Relaxed structures: Al(111) on LiCl(001) (rock salt structure)

The metal film is strained to fit the substrate, and the learned potential PET-MAD placed it. DFT then relaxed the substrate's upper half and the film's two nearest planes, with the rest of the film rigid.

The substrate's slab alone (32 Cl and 32 Li atoms), relaxed in r2SCAN+rVV10:
64
Lattice="7.184 7.184 0 -7.184 7.184 0 0 0 29.3585" pbc="T T F"
Cl -1.797 5.385 5.5
Cl 1.795 5.385 5.5
Cl -5.389 8.977 5.5
Cl -1.797 8.977 5.5
Cl 1.795 8.977 5.5
Cl 5.387 8.977 5.5
Cl -1.797 12.569 5.5
Cl 1.795 12.569 5.5
Li -0.002 3.589 5.667
Li 3.59 3.589 5.667
Li -3.594 7.181 5.667
Li -0.002 7.181 5.667
Li 3.59 7.181 5.667
Li 7.182 7.181 5.667
Li -0.002 10.773 5.667
Li 3.59 10.773 5.667
Cl 0 0 8.105
Li -1.796 1.796 8.105
Li 1.796 1.796 8.105
Cl -3.592 3.592 8.105
Cl 0 3.592 8.105
Cl 3.592 3.592 8.105
Li -5.388 5.388 8.105
Li -1.796 5.388 8.105
Li 1.796 5.388 8.105
Li 5.388 5.388 8.105
Cl -3.592 7.184 8.105
Cl 0 7.184 8.105
Cl 3.592 7.184 8.105
Li -1.796 8.98 8.105
Li 1.796 8.98 8.105
Cl 0 10.776 8.105
Cl 1.79 1.792 10.638
Cl -1.802 5.385 10.638
Cl 1.79 5.385 10.638
Cl 5.382 5.385 10.638
Cl -1.802 8.976 10.638
Cl 1.79 8.976 10.638
Cl 5.382 8.976 10.638
Cl 1.79 12.568 10.638
Li -0.006 3.588 10.696
Li 3.586 3.588 10.696
Li -3.598 7.18 10.696
Li -0.006 7.18 10.696
Li 3.586 7.18 10.696
Li 7.178 7.18 10.696
Li -0.006 10.772 10.696
Li 3.586 10.772 10.696
Li 1.792 1.793 13.073
Li -1.8 5.385 13.073
Li 1.792 5.385 13.073
Li 5.385 5.385 13.073
Li -1.799 8.977 13.073
Li 1.793 8.977 13.073
Li 5.385 8.977 13.073
Li 1.793 12.569 13.073
Cl -0.007 3.588 13.239
Cl 3.585 3.588 13.239
Cl -3.599 7.18 13.239
Cl -0.007 7.18 13.239
Cl 3.585 7.179 13.239
Cl 7.177 7.18 13.239
Cl -0.007 10.772 13.239
Cl 3.585 10.772 13.239

The strained film alone (60 Al atoms), relaxed in r2SCAN+rVV10:
60
Lattice="7.184 7.184 0 -7.184 7.184 0 0 0 29.3585" pbc="T T F"
Al -0.721 1.336 15.548
Al -2.158 3.73 15.548
Al 0.716 3.73 15.548
Al 3.589 3.73 15.548
Al -3.595 6.125 15.548
Al -0.721 6.125 15.548
Al 2.153 6.125 15.548
Al 5.026 6.125 15.548
Al -5.031 8.52 15.548
Al -2.158 8.52 15.548
Al 0.716 8.52 15.548
Al 3.589 8.52 15.548
Al -0.721 10.914 15.548
Al 2.152 10.914 15.548
Al 0.716 13.309 15.548
Al 0.714 2.142 17.874
Al -3.596 4.536 17.874
Al -0.722 4.536 17.874
Al 2.151 4.536 17.874
Al -5.033 6.931 17.874
Al -2.159 6.931 17.874
Al 0.715 6.931 17.874
Al 3.588 6.931 17.874
Al 6.462 6.931 17.874
Al -3.596 9.326 17.874
Al -0.722 9.326 17.874
Al 2.151 9.325 17.874
Al 5.025 9.326 17.874
Al -2.159 11.72 17.874
Al 0.714 11.72 17.874
Al -0.722 2.95 20.147
Al 2.152 2.95 20.147
Al -5.032 5.345 20.147
Al -2.159 5.345 20.147
Al 0.715 5.345 20.147
Al 3.589 5.345 20.147
Al -6.469 7.74 20.147
Al -3.595 7.74 20.147
Al -0.722 7.74 20.147
Al 2.152 7.74 20.147
Al 5.025 7.74 20.147
Al -2.159 10.134 20.147
Al 0.715 10.134 20.147
Al 3.589 10.134 20.147
Al -0.722 12.529 20.147
Al -0.722 1.354 22.451
Al -2.159 3.749 22.451
Al 0.715 3.749 22.451
Al 3.589 3.749 22.451
Al -3.595 6.143 22.451
Al -0.722 6.143 22.451
Al 2.152 6.143 22.451
Al 5.025 6.143 22.451
Al -5.032 8.538 22.451
Al -2.159 8.538 22.451
Al 0.715 8.538 22.451
Al 3.589 8.538 22.451
Al -0.722 10.933 22.451
Al 2.152 10.933 22.451
Al 0.715 13.327 22.451
